Relaxed point defects in Ge2S3 (Pnma)

Each is one defect in a periodic cell, named by the atoms that it adds and removes. Nearby atoms may have rearranged, and its site needn't be the most stable one. Unless it was free, the lattice is the bulk crystal's, which may come from another functional.

One Ge vacancy (Ge31S48, charge -2), loosely relaxed in r2SCAN+rVV10:
79
Lattice="8.7411 -6.9435 0 8.7411 6.9435 0 0 0 13.6393" pbc="T T T"
S 5.9 -2.609 0.006
S 2.862 -0.878 0.023
S 11.601 -0.863 0.03
S 5.911 0.874 0.01
S 14.639 0.873 0.004
S 11.572 2.602 0.011
S 5.91 4.335 0.012
Ge 10.075 0.841 0.726
Ge 10.075 4.364 0.724
Ge 10.176 -2.675 0.768
Ge 1.439 0.931 0.763
S 8.51 -4.346 1.417
S 8.517 -0.855 1.402
S 8.524 2.602 1.398
S 8.517 6.054 1.404
Ge 12.554 -0.97 2.345
Ge 3.813 -0.775 2.337
Ge 12.6 2.599 2.257
S 11.007 -2.599 2.887
S 2.279 0.864 2.876
S 11.038 0.893 2.889
S 11.038 4.309 2.886
S 6.731 -2.597 3.967
S 6.693 0.883 3.966
S 15.467 0.857 3.97
S 6.692 4.326 3.968
Ge 8.312 -4.344 4.558
Ge 8.297 -0.85 4.572
Ge 8.272 2.604 4.594
Ge 8.291 6.055 4.583
S 4.156 -0.871 5.388
S 12.897 -0.871 5.391
S 4.156 2.6 5.387
S 12.912 2.602 5.385
Ge 5.729 -2.602 6.102
Ge 5.703 0.878 6.105
Ge 14.468 0.866 6.106
Ge 5.702 4.324 6.105
S 7.223 -4.341 6.83
S 10.272 -2.599 6.784
S 7.205 -0.862 6.835
S 15.942 -0.878 6.841
S 1.53 0.862 6.784
S 10.278 0.873 6.787
S 7.212 2.6 6.849
S 10.276 4.336 6.789
Ge 11.79 -4.341 7.492
Ge 3.043 -0.867 7.503
Ge 11.784 -0.87 7.504
Ge 11.791 2.604 7.504
S 4.594 -2.605 8.219
S 13.326 -2.602 8.23
S 4.585 0.867 8.229
S 13.334 0.873 8.221
Ge 9.209 -6.076 9.031
Ge 9.211 -2.606 9.033
Ge 9.213 0.869 9.03
Ge 9.215 4.336 9.034
S 10.782 -4.342 9.635
S 2.043 -0.87 9.645
S 10.785 -0.868 9.645
S 10.788 2.601 9.646
S 6.434 -4.339 10.781
S 6.393 -0.856 10.786
S 15.134 -0.879 10.784
S 6.387 2.605 10.784
Ge 4.864 -2.607 11.426
Ge 13.604 0.874 11.425
Ge 13.57 -2.602 11.454
Ge 4.828 0.872 11.456
S 8.972 0.875 12.216
S 8.972 4.333 12.214
S 8.954 -6.111 12.255
S 8.954 -2.568 12.255
Ge 7.44 -4.339 12.946
Ge 7.422 -0.866 12.944
Ge 16.163 -0.869 12.946
Ge 7.421 2.605 12.928
S 11.477 -4.342 13.458

One Ge vacancy (Ge31S48, charge -4), loosely relaxed in r2SCAN+rVV10:
79
Lattice="8.7411 -6.9435 0 8.7411 6.9435 0 0 0 13.6393" pbc="T T T"
S 11.508 -0.74 0.035
S 11.503 2.484 0.045
S 6.015 -2.779 0.085
S 6.008 4.518 0.081
S 5.795 0.87 0.198
Ge 10.132 -2.628 0.643
Ge 10.13 4.367 0.649
Ge 9.922 0.868 0.799
S 8.712 -4.31 1.245
S 8.704 6.042 1.25
S 8.491 -0.899 1.447
S 8.486 2.627 1.451
Ge 4.112 -0.863 1.91
Ge 4.117 2.59 1.886
Ge 12.547 -0.81 2.272
Ge 12.541 2.547 2.287
S 2.785 0.87 2.599
S 11.153 -2.651 2.776
S 11.141 4.386 2.789
S 10.927 0.865 2.966
S 15.447 0.868 3.931
S 6.664 -2.603 3.975
S 6.654 0.866 3.987
S 6.67 4.335 3.976
Ge 8.26 -4.326 4.54
Ge 8.262 6.058 4.535
Ge 8.222 -0.873 4.605
Ge 8.227 2.6 4.604
S 4.123 -0.899 5.412
S 12.875 -0.861 5.385
S 4.127 2.634 5.413
S 12.872 2.593 5.385
Ge 5.649 -2.59 6.141
Ge 5.615 0.868 6.134
Ge 14.441 0.867 6.092
Ge 5.655 4.323 6.142
S 1.548 0.874 6.665
S 7.2 -4.333 6.795
S 10.241 -2.581 6.8
S 15.946 -0.876 6.795
S 10.266 0.868 6.812
S 7.166 2.582 6.85
S 10.236 4.319 6.796
S 7.161 -0.852 6.85
Ge 11.657 -4.399 7.514
Ge 11.78 -0.891 7.526
Ge 2.911 -0.803 7.512
Ge 11.777 2.628 7.527
S 4.54 -2.606 8.248
S 13.354 0.871 8.215
S 13.286 -2.597 8.25
S 4.52 0.869 8.256
Ge 9.21 0.868 9.045
Ge 9.21 -2.57 9.102
Ge 9.201 4.313 9.087
Ge 8.847 -6.074 9.745
S 10.744 -4.291 9.693
S 1.996 -0.917 9.688
S 10.797 -0.823 9.671
S 10.788 2.564 9.667
S 15.439 -0.895 10.649
S 6.707 -4.302 10.651
S 6.04 -0.908 11.007
S 6.046 2.644 11.005
Ge 13.951 0.877 11.159
Ge 4.527 0.873 11.757
Ge 4.524 -2.619 11.886
Ge 13.267 -2.587 11.875
S 9.235 -6.076 12.097
S 9.002 -2.452 12.15
S 8.996 4.198 12.153
S 8.767 0.873 12.257
Ge 7.65 -4.391 12.811
Ge 16.388 -0.813 12.81
Ge 7.324 -0.929 12.98
Ge 7.322 2.668 12.983
S 11.827 -4.081 13.312
S 3.089 -1.127 13.327
S 14.861 0.872 13.506

One Ge vacancy (Ge31S48, charge -1, atomic moments summing to 0.7 μB), relaxed in r2SCAN+rVV10:
79
Lattice="8.7411 -6.9435 0 8.7411 6.9435 0 0 0 13.6393" pbc="T T T"
S 5.906 -2.607 0.022
S 2.857 -0.875 0.026
S 11.598 -0.864 0.029
S 5.914 0.877 0.023
S 14.646 0.871 0.018
S 11.571 2.602 0.009
S 5.913 4.333 0.024
Ge 10.07 0.842 0.717
Ge 10.069 4.361 0.714
Ge 10.163 -2.668 0.762
Ge 1.421 0.928 0.754
S 8.512 -4.345 1.421
S 8.521 -0.858 1.403
S 8.531 2.6 1.406
S 8.521 6.055 1.404
Ge 12.593 2.596 2.248
Ge 12.538 -0.973 2.344
Ge 3.789 -0.772 2.336
S 10.996 -2.595 2.891
S 2.258 0.857 2.882
S 11.045 0.89 2.888
S 11.049 4.312 2.886
S 6.718 -2.595 3.948
S 6.707 0.875 3.961
S 15.457 0.857 3.951
S 6.708 4.331 3.964
Ge 8.287 -4.342 4.537
Ge 8.291 -0.861 4.571
Ge 8.272 2.602 4.593
Ge 8.286 6.065 4.58
S 4.158 -0.867 5.385
S 12.9 -0.874 5.387
S 4.165 2.601 5.377
S 12.91 2.601 5.382
Ge 5.724 -2.603 6.098
Ge 5.706 0.88 6.106
Ge 14.464 0.866 6.101
Ge 5.706 4.323 6.106
S 7.23 -4.341 6.807
S 10.277 -2.602 6.781
S 7.21 -0.867 6.825
S 15.95 -0.873 6.829
S 1.535 0.867 6.78
S 10.277 0.869 6.787
S 7.227 2.601 6.84
S 10.275 4.339 6.788
Ge 11.797 -4.34 7.488
Ge 3.045 -0.865 7.503
Ge 11.787 -0.872 7.504
Ge 11.79 2.604 7.503
S 4.596 -2.605 8.217
S 13.333 -2.6 8.229
S 4.591 0.865 8.227
S 13.337 0.873 8.218
Ge 9.219 -6.073 9.026
Ge 9.22 -2.608 9.03
Ge 9.22 0.867 9.031
Ge 9.221 4.34 9.035
S 10.79 -4.341 9.635
S 2.049 -0.868 9.648
S 10.79 -0.869 9.648
S 10.788 2.602 9.648
S 6.423 -4.339 10.795
S 6.387 -0.857 10.797
S 15.126 -0.878 10.794
S 6.379 2.605 10.791
Ge 4.858 -2.607 11.44
Ge 13.597 0.874 11.438
Ge 13.57 -2.605 11.468
Ge 4.83 0.874 11.471
S 8.955 -6.1 12.249
S 8.967 0.875 12.212
S 8.968 4.335 12.209
S 8.955 -2.578 12.252
Ge 7.42 -0.865 12.947
Ge 16.161 -0.87 12.946
Ge 7.419 2.605 12.932
Ge 7.437 -4.339 12.95
S 11.515 -4.342 13.505

One Ge vacancy (Ge31S48, charge -3, atomic moments summing to 0.7 μB), loosely relaxed in r2SCAN+rVV10:
79
Lattice="8.7411 -6.9435 0 8.7411 6.9435 0 0 0 13.6393" pbc="T T T"
S 11.512 -0.741 0.017
S 11.506 2.485 0.025
S 5.989 -2.758 0.097
S 5.985 4.493 0.102
S 5.8 0.871 0.236
Ge 10.115 -2.599 0.637
Ge 10.114 4.341 0.642
Ge 9.939 0.869 0.806
S 8.718 -4.29 1.268
S 8.715 6.026 1.274
S 8.515 -0.898 1.476
S 8.512 2.628 1.478
Ge 4.03 2.572 1.745
Ge 4.041 -0.854 1.774
Ge 12.623 -0.799 2.222
Ge 12.612 2.532 2.24
S 2.758 0.866 2.542
S 11.252 -2.681 2.736
S 11.237 4.414 2.75
S 10.982 0.861 2.95
S 15.439 0.866 3.936
S 6.632 -2.596 3.968
S 6.652 0.866 3.996
S 6.646 4.328 3.977
Ge 8.235 -4.316 4.548
Ge 8.205 -0.881 4.612
Ge 8.213 2.602 4.618
Ge 8.243 6.052 4.552
S 4.113 -0.887 5.421
S 12.861 -0.864 5.393
S 4.12 2.622 5.424
S 12.853 2.592 5.391
Ge 5.631 -2.595 6.138
Ge 5.612 0.867 6.148
Ge 14.423 0.866 6.096
Ge 5.642 4.327 6.144
S 1.545 0.874 6.701
S 7.189 -4.333 6.792
S 10.235 -2.585 6.813
S 15.936 -0.874 6.797
S 10.248 0.866 6.82
S 10.228 4.324 6.807
S 7.147 -0.862 6.854
S 7.155 2.588 6.857
Ge 11.665 -4.392 7.525
Ge 11.766 -0.889 7.535
Ge 2.919 -0.809 7.521
Ge 11.759 2.626 7.536
S 13.343 0.871 8.222
S 4.533 -2.607 8.253
S 13.283 -2.596 8.257
S 4.517 0.87 8.267
Ge 9.188 0.865 9.046
Ge 9.2 -2.575 9.106
Ge 9.19 4.317 9.091
Ge 8.936 -6.071 9.731
S 10.757 -4.287 9.721
S 2.006 -0.919 9.711
S 10.78 -0.825 9.677
S 10.767 2.564 9.673
S 6.687 -4.293 10.693
S 15.422 -0.909 10.697
S 6.074 -0.881 11.003
S 6.081 2.623 11.001
Ge 13.948 0.874 11.194
Ge 4.585 -2.632 11.815
Ge 13.336 -2.565 11.806
Ge 4.54 0.876 11.756
S 9.249 -6.074 12.118
S 8.979 -2.447 12.16
S 8.975 4.198 12.163
S 8.762 0.875 12.285
Ge 7.658 -4.397 12.832
Ge 16.402 -0.799 12.835
Ge 7.32 -0.926 13.002
Ge 7.321 2.667 13.004
S 11.796 -4.069 13.266
S 3.063 -1.142 13.283
S 14.871 0.872 13.544

One S vacancy (Ge32S47, charge +2), relaxed in r2SCAN+rVV10:
79
Lattice="8.7411 -6.9435 0 8.7411 6.9435 0 0 0 13.6393" pbc="T T T"
S 11.545 -0.911 0.039
S 2.802 -0.83 0.04
S 11.599 2.603 0.005
Ge 10.079 0.917 0.729
Ge 10.076 4.283 0.73
Ge 9.895 -2.391 0.858
Ge 1.152 0.647 0.859
S 8.61 -4.343 1.424
S 8.5 2.599 1.408
S 8.425 -0.795 1.484
S 8.421 5.996 1.485
Ge 3.907 -0.895 2.266
Ge 12.648 -0.844 2.265
Ge 12.634 2.602 2.306
Ge 4.031 2.605 2.838
S 11.076 -2.605 2.882
S 2.332 0.866 2.881
S 11.047 0.87 2.883
S 11.045 4.335 2.883
S 6.741 -2.615 4.003
S 6.696 0.852 3.96
S 15.481 0.876 4.002
S 6.69 4.353 3.957
Ge 8.289 -0.871 4.626
Ge 8.262 2.604 4.573
Ge 8.286 6.073 4.624
Ge 8.314 -4.343 4.669
S 4.132 2.599 5.313
S 4.159 -0.881 5.39
S 12.899 -0.863 5.387
S 12.914 2.601 5.405
Ge 5.719 -2.613 6.126
Ge 5.721 0.838 6.095
Ge 14.46 0.875 6.126
Ge 5.719 4.366 6.094
S 10.236 -2.596 6.773
S 1.498 0.86 6.773
S 10.275 0.88 6.779
S 7.179 2.603 6.802
S 10.275 4.328 6.782
S 7.215 -4.342 6.874
S 7.207 -0.859 6.852
S 15.946 -0.881 6.852
Ge 11.674 -4.338 7.531
Ge 3.016 -0.882 7.502
Ge 11.757 -0.855 7.499
Ge 11.774 2.603 7.52
S 4.586 -2.593 8.233
S 13.287 -2.637 8.177
S 4.547 0.905 8.177
S 13.325 0.859 8.231
Ge 9.169 -6.106 9.004
Ge 9.168 -2.571 9.005
Ge 9.217 0.877 9.014
Ge 9.217 4.33 9.021
S 10.712 -4.34 9.645
S 2.035 -0.866 9.64
S 10.776 -0.87 9.637
S 10.792 2.602 9.658
S 6.501 -4.341 10.744
S 6.497 -0.871 10.714
S 15.231 -0.863 10.723
S 6.535 2.605 10.687
Ge 13.663 -2.625 11.241
Ge 4.925 0.888 11.231
Ge 4.91 -2.606 11.305
Ge 13.645 0.875 11.311
S 9.028 -6.062 12.308
S 9.034 -2.621 12.304
S 8.99 0.852 12.252
S 8.985 4.358 12.255
Ge 7.446 -4.34 12.915
Ge 16.119 -0.9 12.908
Ge 7.385 -0.838 12.9
Ge 7.418 2.602 12.892
S 5.935 -2.594 13.611
S 5.883 0.892 13.569
S 14.671 0.861 13.616
S 5.88 4.31 13.577

One S vacancy (Ge32S47, charge -2), relaxed in r2SCAN+rVV10:
79
Lattice="8.7411 -6.9435 0 8.7411 6.9435 0 0 0 13.6393" pbc="T T T"
S 11.562 -4.237 0.01
S 11.439 -0.781 0.098
Ge 10.328 4.567 0.452
Ge 1.34 0.949 0.689
Ge 9.995 -2.554 0.76
Ge 9.866 0.905 0.773
S 8.607 5.981 1.346
S 8.365 -1.023 1.446
S 8.521 -4.378 1.45
Ge 3.95 -0.855 2.243
Ge 12.556 2.564 2.209
Ge 3.894 2.676 2.225
Ge 12.525 -0.793 2.327
S 11.03 4.348 2.734
S 2.383 0.877 2.838
S 11.023 -2.601 2.911
S 11.031 0.914 3.031
S 6.697 -2.618 3.995
S 15.43 0.842 3.972
S 6.794 0.874 4.018
S 6.79 4.315 4.013
Ge 8.258 -4.366 4.587
Ge 8.301 -0.91 4.639
Ge 8.292 6.084 4.649
Ge 8.361 2.594 4.753
S 4.157 -0.871 5.4
S 12.889 -0.906 5.404
S 4.174 2.583 5.399
S 12.875 2.604 5.403
Ge 5.69 -2.636 6.132
Ge 5.714 0.848 6.133
Ge 14.418 0.861 6.11
Ge 5.701 4.33 6.133
S 7.195 -4.378 6.843
S 10.252 -2.638 6.814
S 10.255 0.848 6.794
S 1.529 0.869 6.823
S 10.248 4.336 6.815
S 7.202 -0.895 6.866
S 15.938 -0.867 6.856
S 7.209 2.592 6.896
Ge 11.777 -4.35 7.533
Ge 3.032 -0.874 7.527
Ge 11.738 -0.87 7.52
Ge 11.721 2.565 7.52
S 4.552 -2.629 8.242
S 13.321 -2.62 8.244
S 4.593 0.865 8.239
S 13.306 0.86 8.23
Ge 9.22 -6.079 9.103
Ge 9.212 -2.622 9.079
Ge 9.218 4.341 9.11
Ge 9.143 0.814 9.273
S 10.792 -4.348 9.693
S 2.066 -0.87 9.678
S 10.789 -0.897 9.685
S 10.755 2.58 9.699
S 6.396 -4.347 10.715
S 6.339 -0.896 10.722
S 15.193 -0.862 10.708
S 6.489 2.637 10.786
Ge 4.8 -2.648 11.374
Ge 13.647 -2.583 11.409
Ge 13.622 0.844 11.358
Ge 4.896 0.906 11.399
S 8.953 0.71 12.006
S 9.077 4.488 12.128
S 8.971 -6.068 12.186
S 8.948 -2.622 12.226
Ge 7.407 -4.34 12.894
Ge 7.387 -0.882 12.865
Ge 16.17 -0.88 12.885
Ge 7.518 2.55 12.948
S 5.88 -2.614 13.573
S 3.001 -0.711 13.577
S 5.855 0.766 13.63
S 14.675 0.855 13.603
S 11.572 2.696 13.578
S 5.861 4.489 13.62

One interstitial Ge atom (Ge33S48, charge +2), loosely relaxed in r2SCAN+rVV10:
81
Lattice="8.7411 -6.9435 0 8.7411 6.9435 0 0 0 13.6393" pbc="T T T"
S 11.605 -4.256 0.004
S 5.881 -2.64 0.036
S 5.886 0.911 0.031
S 11.605 2.52 0.002
S 11.539 -0.868 0.115
Ge 9.988 -2.605 0.716
Ge 1.432 0.922 0.662
Ge 9.988 0.868 0.711
Ge 10.175 4.287 0.66
S 8.534 -4.37 1.399
S 8.46 -0.868 1.433
S 8.535 2.633 1.392
S 8.642 6.073 1.385
Ge 4.018 -0.873 2.16
Ge 14.917 -0.867 2.181
Ge 12.651 2.548 2.254
Ge 3.912 2.654 2.259
Ge 12.262 -0.872 2.407
S 2.421 0.866 2.816
S 11.162 4.337 2.815
S 10.93 0.919 2.95
S 10.928 -2.659 2.953
S 15.522 0.832 3.968
S 6.779 4.373 3.965
S 6.873 -2.606 4.084
S 6.868 0.871 4.082
Ge 8.422 -4.31 4.748
Ge 8.419 2.571 4.746
Ge 8.427 -0.868 4.807
Ge 8.399 6.072 4.767
S 4.254 -0.871 5.431
S 12.835 -0.869 5.361
S 4.188 2.581 5.389
S 12.934 2.624 5.394
Ge 14.384 0.854 6.121
Ge 5.64 4.352 6.119
Ge 5.765 -2.608 6.166
Ge 5.762 0.874 6.163
S 10.22 -2.658 6.715
S 10.225 0.929 6.721
S 1.577 0.828 6.807
S 10.322 4.379 6.813
S 7.211 -4.42 6.866
S 15.871 -0.871 6.854
S 7.208 2.683 6.864
S 7.26 -0.867 6.961
Ge 11.767 -4.363 7.516
Ge 11.683 -0.865 7.482
Ge 11.774 2.631 7.524
Ge 3.107 -0.866 7.553
S 13.245 -2.574 8.215
S 13.25 0.845 8.218
S 4.619 -2.629 8.264
S 4.616 0.906 8.259
Ge 9.096 -2.654 8.92
Ge 9.104 0.925 8.928
Ge 9.261 -6.112 9.08
Ge 9.269 4.378 9.087
S 10.753 -4.312 9.636
S 10.606 -0.869 9.557
S 10.762 2.577 9.646
S 2.138 -0.864 9.702
S 15.255 -0.865 10.683
S 6.406 -4.358 10.785
S 6.34 -0.865 10.819
S 6.413 2.625 10.776
Ge 13.628 -2.542 11.31
Ge 13.624 0.807 11.32
Ge 4.801 -2.634 11.437
Ge 4.802 0.909 11.434
S 9.037 -6.037 12.197
S 8.931 -2.577 12.229
S 8.932 0.844 12.225
S 9.039 4.31 12.194
Ge 16.274 -0.865 12.8
Ge 7.432 -4.328 12.917
Ge 7.434 2.598 12.911
Ge 7.35 -0.867 12.954
S 2.921 -0.867 13.592
S 14.694 0.823 13.619
S 5.954 4.389 13.609

One interstitial Ge atom (Ge33S48, charge +4), loosely relaxed in r2SCAN+rVV10:
81
Lattice="8.7411 -6.9435 0 8.7411 6.9435 0 0 0 13.6393" pbc="T T T"
S 14.721 0.795 0
S 11.535 -0.869 0.053
S 5.756 -2.682 0.176
S 5.756 0.955 0.168
Ge 1.428 0.883 0.606
Ge 10.17 4.332 0.603
Ge 10.071 -2.623 0.734
Ge 10.072 0.889 0.73
S 8.711 6.076 1.367
S 8.632 -4.399 1.461
Ge 4.198 -0.869 1.45
S 8.634 2.662 1.456
S 8.597 -0.869 1.642
Ge 4.291 2.494 1.688
Ge 13.027 2.71 1.684
Ge 12.834 -0.872 2.194
S 2.851 0.816 2.533
S 11.591 4.391 2.531
S 11.198 -2.626 2.994
S 11.206 0.89 2.99
Ge 9.895 -0.866 3.54
S 6.662 -2.628 4.019
S 6.659 0.882 4.02
S 15.435 0.889 4.046
S 6.694 4.31 4.048
Ge 8.29 -4.387 4.742
Ge 8.286 2.637 4.74
Ge 8.261 6.072 4.661
Ge 7.806 -0.873 4.823
S 4.147 -0.873 5.502
S 12.865 -0.872 5.481
S 4.107 2.602 5.473
S 12.85 2.596 5.471
Ge 14.408 0.859 6.182
Ge 5.664 4.342 6.181
Ge 5.574 -2.673 6.25
Ge 5.573 0.927 6.251
S 10.229 0.841 6.845
S 1.489 0.88 6.811
S 10.228 4.323 6.808
S 7.158 -4.325 6.919
S 10.226 -2.58 6.851
S 15.925 -0.873 6.879
S 7.156 2.581 6.914
S 7.202 -0.873 6.967
Ge 11.693 -4.324 7.576
Ge 2.946 -0.872 7.583
Ge 11.742 -0.87 7.622
Ge 11.695 2.586 7.575
S 13.281 -2.607 8.308
S 13.28 0.872 8.308
S 4.492 -2.607 8.356
S 4.492 0.871 8.357
Ge 9.114 -6.054 9.025
Ge 9.106 4.319 9.017
Ge 9.153 -2.583 9.089
Ge 9.153 0.848 9.079
S 10.697 -4.332 9.699
S 1.915 -0.872 9.68
S 10.731 -0.867 9.744
S 10.693 2.596 9.695
S 15.29 -0.861 10.693
S 6.406 -4.31 10.81
S 6.206 -0.866 10.784
S 6.411 2.58 10.801
Ge 4.688 -2.696 11.328
Ge 13.653 -2.539 11.271
Ge 13.647 0.811 11.283
Ge 4.689 0.97 11.313
S 8.988 -6.012 12.179
S 8.99 4.292 12.173
S 8.817 -2.529 12.327
S 8.815 0.807 12.323
Ge 7.209 -0.861 12.82
Ge 16.248 -0.865 12.861
Ge 7.415 -4.406 12.959
Ge 7.419 2.682 12.951
S 2.821 -0.867 13.213
S 11.564 -4.228 13.44
S 11.561 2.494 13.434
S 5.981 4.415 13.63

One interstitial Ge atom (Ge33S48, charge -2), loosely relaxed in r2SCAN+rVV10:
81
Lattice="8.7411 -6.9435 0 8.7411 6.9435 0 0 0 13.6393" pbc="T T T"
S 11.589 -0.819 0.03
S 11.588 2.554 0.041
Ge 10.048 -2.523 0.73
Ge 10.046 4.255 0.739
Ge 10.061 0.867 0.755
S 8.518 -0.808 1.458
S 8.517 2.539 1.465
Ge 9.462 -6.08 1.668
S 8.365 -4.192 1.661
S 8.36 5.923 1.673
Ge 12.668 -0.839 2.253
Ge 3.91 2.61 2.343
Ge 12.661 2.57 2.273
Ge 3.9 -0.889 2.403
S 11.148 -2.597 2.907
S 11.08 0.861 2.912
S 11.127 4.319 2.929
S 2.35 0.87 3.201
S 6.713 -2.611 4.035
S 6.705 0.863 3.98
S 6.711 4.337 4.033
S 15.538 0.866 4.065
Ge 8.277 -0.864 4.625
Ge 8.276 2.59 4.622
Ge 8.315 -4.299 4.723
Ge 8.313 6.025 4.716
S 4.152 -0.892 5.372
S 12.912 -0.863 5.411
S 4.155 2.615 5.379
S 12.911 2.584 5.411
Ge 5.687 0.866 6.124
Ge 5.692 -2.605 6.153
Ge 14.443 0.863 6.172
Ge 5.691 4.331 6.154
S 1.48 0.865 6.712
S 10.226 -2.573 6.785
S 10.24 0.865 6.825
S 10.221 4.302 6.786
S 7.197 -4.32 6.92
S 7.192 -0.856 6.858
S 15.937 -0.896 6.917
S 7.194 2.584 6.859
Ge 11.712 -4.34 7.49
Ge 2.966 -0.876 7.49
Ge 11.75 -0.868 7.538
Ge 11.748 2.597 7.54
S 4.556 -2.581 8.245
S 13.297 -2.625 8.248
S 4.53 0.867 8.216
S 13.31 0.869 8.27
Ge 9.118 -6.078 8.963
Ge 9.147 -2.58 9.055
Ge 9.205 0.866 9.088
Ge 9.148 4.316 9.059
S 10.686 -4.354 9.623
S 1.949 -0.857 9.626
S 10.754 -0.882 9.7
S 10.752 2.614 9.701
S 6.447 -4.324 10.628
S 15.181 -0.87 10.637
S 6.431 -0.851 10.686
S 6.433 2.602 10.693
Ge 4.892 -2.599 11.291
Ge 13.629 -2.597 11.298
Ge 4.907 0.876 11.317
Ge 13.65 0.878 11.316
S 9.04 -6.071 11.821
S 9.006 -2.545 12.134
S 9.003 4.29 12.142
S 8.99 0.872 12.232
Ge 7.423 -4.288 12.808
Ge 16.161 -0.907 12.813
Ge 7.443 -0.865 12.877
Ge 7.445 2.609 12.883
Ge 1.916 0.863 13.309
S 11.815 -4.218 13.549
S 14.679 0.88 13.537
S 5.911 -2.593 13.566
S 3.076 -0.996 13.56
S 5.919 0.872 13.562
S 5.908 4.338 13.573

One interstitial Ge atom (Ge33S48, charge -1, atomic moments summing to 0.6 μB), loosely relaxed in r2SCAN+rVV10:
81
Lattice="8.7411 -6.9435 0 8.7411 6.9435 0 0 0 13.6393" pbc="T T T"
S 11.588 -0.836 0.027
S 11.586 2.562 0.027
Ge 10.043 -2.521 0.736
Ge 10.064 0.863 0.743
Ge 10.05 4.255 0.742
S 8.503 -0.812 1.434
S 8.53 2.557 1.473
S 8.353 5.922 1.595
Ge 9.465 -6.065 1.665
S 8.366 -4.18 1.683
Ge 12.674 -0.846 2.243
Ge 12.653 2.565 2.271
Ge 3.899 -0.891 2.404
Ge 3.9 2.602 2.368
S 11.136 -2.596 2.902
S 11.076 0.853 2.899
S 11.106 4.317 2.915
S 2.337 0.856 3.207
S 6.706 -2.609 4.041
S 6.702 0.866 3.984
S 6.71 4.341 4.033
S 15.531 0.874 4.066
Ge 8.27 -0.863 4.632
Ge 8.278 2.593 4.623
Ge 8.315 -4.293 4.724
Ge 8.299 6.036 4.725
S 4.156 -0.89 5.379
S 12.918 -0.857 5.419
S 4.155 2.616 5.385
S 12.91 2.587 5.42
Ge 5.693 0.87 6.125
Ge 5.698 -2.604 6.16
Ge 14.449 0.87 6.176
Ge 5.697 4.334 6.155
S 1.49 0.872 6.714
S 10.24 -2.582 6.786
S 10.251 0.867 6.821
S 10.234 4.301 6.774
S 7.197 -4.322 6.927
S 15.946 -0.889 6.918
S 7.197 -0.849 6.864
S 7.194 2.587 6.862
Ge 11.717 -4.343 7.495
Ge 2.973 -0.873 7.483
Ge 11.755 -0.866 7.536
Ge 11.751 2.595 7.537
S 4.552 -2.581 8.244
S 13.295 -2.625 8.249
S 4.531 0.867 8.214
S 13.309 0.869 8.271
Ge 9.125 -6.081 8.965
Ge 9.157 -2.583 9.042
Ge 9.159 4.316 9.023
Ge 9.205 0.867 9.081
S 10.696 -4.354 9.626
S 1.962 -0.861 9.609
S 10.761 -0.88 9.688
S 10.757 2.616 9.689
S 6.447 -4.318 10.633
S 15.178 -0.873 10.646
S 6.454 -0.85 10.69
S 6.433 2.608 10.702
Ge 4.895 -2.591 11.285
Ge 13.609 -2.604 11.294
Ge 4.914 0.872 11.312
Ge 13.645 0.884 11.304
S 9.026 -6.142 11.836
S 9.012 -2.524 12.159
S 8.989 0.87 12.228
S 8.986 4.333 12.184
Ge 7.424 -4.28 12.813
Ge 16.13 -0.913 12.816
Ge 7.44 -0.862 12.878
Ge 7.433 2.603 12.897
Ge 1.919 0.857 13.31
S 11.822 -4.227 13.54
S 14.692 0.84 13.541
S 5.913 -2.576 13.567
S 3.061 -1.018 13.584
S 5.917 0.855 13.57
S 5.896 4.355 13.575

One interstitial S atom (Ge32S49, charge +2), loosely relaxed in r2SCAN+rVV10:
81
Lattice="8.7411 -6.9435 0 8.7411 6.9435 0 0 0 13.6393" pbc="T T T"
S 11.605 -4.219 0.075
S 11.615 2.486 0.054
S 11.587 -0.888 0.215
Ge 10.189 4.343 0.637
Ge 1.438 0.877 0.652
Ge 9.937 -2.65 0.782
Ge 9.952 0.929 0.79
S 8.508 2.685 1.344
S 8.633 6.074 1.283
S 8.493 -4.407 1.355
S 8.421 -0.857 1.412
S 13.07 -0.969 1.606
Ge 4.054 -0.854 2.113
Ge 12.632 2.498 2.307
Ge 3.85 2.727 2.341
S 2.426 0.847 2.807
S 11.2 4.355 2.787
S 10.694 1.04 3.138
S 10.641 -2.772 3.154
Ge 11.758 -0.875 3.409
S 6.711 -2.629 3.99
S 6.698 0.891 3.981
S 15.417 0.853 3.968
S 6.668 4.356 3.956
Ge 8.268 -4.376 4.637
Ge 8.225 -0.865 4.622
Ge 8.261 2.633 4.606
Ge 8.272 6.073 4.586
S 12.832 -0.873 5.343
S 4.164 -0.871 5.383
S 4.153 2.588 5.391
S 12.903 2.613 5.387
Ge 5.693 -2.576 6.124
Ge 5.692 0.84 6.121
Ge 14.511 0.975 6.119
Ge 5.763 4.232 6.11
S 10.218 -2.609 6.799
S 15.899 -0.871 6.785
S 1.531 0.865 6.77
S 10.22 0.873 6.789
S 10.271 4.346 6.764
S 7.216 -4.322 6.879
S 7.199 -0.867 6.856
S 7.222 2.586 6.855
Ge 11.75 -4.353 7.497
Ge 3.026 -0.867 7.495
Ge 11.641 -0.869 7.55
Ge 11.748 2.618 7.488
S 13.296 -2.559 8.148
S 13.289 0.826 8.147
S 4.571 -2.607 8.22
S 4.577 0.878 8.219
Ge 9.242 4.343 9.043
Ge 9.244 -6.069 9.052
Ge 9.194 -2.617 9.089
Ge 9.19 0.878 9.076
S 10.813 -4.321 9.649
S 2.077 -0.865 9.641
S 10.802 2.587 9.637
S 10.775 -0.868 9.692
S 6.515 -4.301 10.626
S 15.406 -0.851 10.556
S 6.554 2.575 10.6
S 6.383 -0.863 10.746
Ge 13.8 -2.561 11.139
Ge 13.772 0.831 11.17
Ge 4.859 -2.646 11.327
Ge 4.876 0.94 11.305
S 9.139 -6.025 12.132
S 9.155 4.307 12.118
S 8.995 -2.545 12.228
S 9.019 0.806 12.224
Ge 16.344 -0.86 12.743
Ge 7.488 -4.348 12.788
Ge 7.519 2.618 12.767
Ge 7.351 -0.857 12.901
S 14.804 0.86 13.432
S 6.085 4.351 13.404
S 5.918 -2.661 13.581
S 2.967 -0.855 13.552
S 5.933 0.956 13.563
